Relaxed point defects in Ca2FeReO6 (P21/c)

Each is one defect in a periodic cell, named by the atoms that it adds and removes. Nearby atoms may have rearranged, and its site needn't be the most stable one. Unless it was free, the lattice is the bulk crystal's, which may come from another functional.

One O vacancy (Ca16Fe8O47Re8, net moment 22 μB), relaxed in r2SCAN:
79
Lattice="-10.7446 0 -0.0076 -5.3556 5.5457 7.6536 21.4557 0 -15.2995" pbc="T T T"
O 11.184 0.149 -13.362
O 16.565 0.166 -13.337
O 9.176 1.201 -11.852
O 14.518 1.101 -11.815
Re 10.719 0.027 -11.487
Re 16.084 0 -11.477
Fe 18.687 2.732 -11.466
O 11.755 1.644 -11.142
O 17.113 1.618 -11.104
Ca 7.972 0.304 -9.562
Ca 13.348 0.298 -9.58
O 8.528 2.665 -9.571
O 13.864 2.644 -9.531
Ca 10.825 3.045 -9.482
Ca 16.145 3.072 -9.538
O 6.493 1.669 -8.016
O 11.876 1.652 -7.959
O 6.997 4.383 -8.011
O 12.36 4.392 -8
Fe 5.366 0.004 -7.656
Fe 10.719 0.01 -7.662
Re 2.687 2.788 -7.652
Re 8.054 2.792 -7.672
O 3.766 1.191 -7.309
O 9.098 1.187 -7.329
O 4.247 3.894 -7.319
O 9.625 3.89 -7.305
O 2.222 2.907 -5.771
O 7.592 2.919 -5.785
O 0.406 0.145 -5.709
O 5.822 0.118 -5.69
Ca -0.08 2.49 -5.744
Ca 5.314 2.493 -5.744
Ca 2.755 5.263 -5.729
Ca 8.115 5.256 -5.733
O 3.77 1.045 -4.164
O -1.59 1.108 -4.16
O -1.052 3.942 -4.188
O 4.302 3.961 -4.189
Re -0.008 0.004 -3.828
Re 5.358 0.009 -3.82
Fe 2.679 2.789 -3.825
Fe 8.045 2.779 -3.826
O 1.044 1.616 -3.486
O 6.426 1.653 -3.461
O 1.564 4.464 -3.488
O 6.936 4.459 -3.49
O -0.47 5.394 -1.96
O 4.907 5.435 -1.962
Ca -2.753 0.312 -1.937
Ca 2.606 0.295 -1.934
O 3.155 2.631 -1.889
O -2.212 2.651 -1.878
Ca 0.068 3.064 -1.91
Ca 5.449 3.093 -1.898
O 1.642 4.387 -0.355
O -4.25 1.677 -0.334
O 1.12 1.679 -0.328
O -3.728 4.392 -0.346
Fe -5.365 0.016 -0.004
Fe 0.005 0.006 -0.006
Re -2.672 2.788 0.005
Re 2.7 2.779 -0.007
O -6.992 1.171 0.337
O -6.48 3.888 0.316
O -1.627 1.184 0.356
O -1.107 3.9 0.37
Ca -2.69 5.333 1.844
Ca -10.771 2.463 1.851
Ca -5.417 2.505 1.89
O -8.5 2.924 1.867
O -3.088 2.974 1.912
Ca -7.975 5.267 1.905
O -6.409 3.937 3.474
Fe -8.046 2.778 3.818
O -3.768 4.442 4.149
O -9.203 4.428 4.155
O -11.233 5.34 5.673
O -5.809 5.415 5.699
